Relaxed point defects in TmCuGa3 (I4mm)

Each is one defect in a periodic cell, named by the atoms that it adds and removes. Nearby atoms may have rearranged, and its site needn't be the most stable one. Unless it was free, the lattice is the bulk crystal's, which may come from another functional.

One interstitial H atom (Cu2Ga6HTm2), relaxed in r2SCAN with the lattice free:
11
Lattice="4.0612 4.013 0.0359 4.0853 -4.0373 -0.0304 -6.1315 6.0092 -5.2999" pbc="T T T"
Tm 1.999 5.922 -5.206
Tm -2.071 5.958 -5.221
Ga -0.062 3.942 -4.18
Ga -4.069 4.046 -4.117
Ga 2.005 3.898 -2.608
Ga 2.031 -0.1 -2.531
Ga 4.057 1.925 -2.498
Ga -0.005 1.995 -2.436
Cu 2.035 1.904 -1.164
Cu 6.09 1.878 -1.155
H 6.101 0.568 -0.164
